Relaxed structures from a DFT study of a 5-layer stack of MoS2 in AbA CaC BcB CaC AcA stacking; sites lettered from the bottom, anions in capitals

They can include metastable forms, forms that only their symmetry keeps from distorting, and reference structures, such as a clean host or a free molecule. Many lattices were held, and may come from another functional.

A free-standing sheet (5 Mo and 10 S atoms), relaxed in r2SCAN+rVV10:
15
Lattice="2.7463 -1.5856 0 2.7463 1.5856 0 0 0 43" pbc="T T F"
S 0 0 7.511
Mo 1.831 0 9.07
S 0 0 10.628
S 3.662 0 13.729
Mo 0 0 15.288
S 3.662 0 16.846
S 1.831 0 19.938
Mo 3.662 0 21.496
S 1.831 0 23.055
S 3.662 0 26.147
Mo 0 0 27.704
S 3.662 0 29.264
S 0 0 32.383
Mo 3.662 0 33.942
S 0 0 35.5

A free-standing sheet (5 Mo and 10 S atoms), relaxed in rev-vdW-DF2:
15
Lattice="2.7394 -1.5816 0 2.7394 1.5816 0 0 0 43" pbc="T T F"
S 0 0 7.601
Mo 1.826 0 9.172
S 0 0 10.744
S 3.653 0 13.762
Mo 0 0 15.334
S 3.653 0 16.906
S 1.826 0 19.923
Mo 3.653 0 21.495
S 1.826 0 23.067
S 3.653 0 26.085
Mo 0 0 27.656
S 3.653 0 29.229
S 0 0 32.27
Mo 3.653 0 33.843
S 0 0 35.414

A free-standing sheet (5 Mo and 10 S atoms), relaxed in optB86b-vdW:
15
Lattice="2.7376 -1.5805 0 2.7376 1.5805 0 0 0 43" pbc="T T F"
S 0 0 7.563
Mo 1.825 0 9.135
S 0 0 10.707
S 3.65 0 13.742
Mo 0 0 15.316
S 3.65 0 16.887
S 1.825 0 19.922
Mo 3.65 0 21.495
S 1.825 0 23.067
S 3.65 0 26.103
Mo 0 0 27.674
S 3.65 0 29.248
S 0 0 32.307
Mo 3.65 0 33.881
S 0 0 35.452

A free-standing sheet (5 Mo and 10 S atoms), relaxed in LDA:
15
Lattice="2.7023 -1.5602 0 2.7023 1.5602 0 0 0 43" pbc="T T F"
S 0 0 7.912
Mo 1.802 0 9.469
S 0 0 11.027
S 3.603 0 13.92
Mo 0 0 15.48
S 3.603 0 17.037
S 1.802 0 19.935
Mo 3.603 0 21.493
S 1.802 0 23.052
S 3.603 0 25.95
Mo 0 0 27.508
S 3.603 0 29.067
S 0 0 31.992
Mo 3.603 0 33.551
S 0 0 35.108
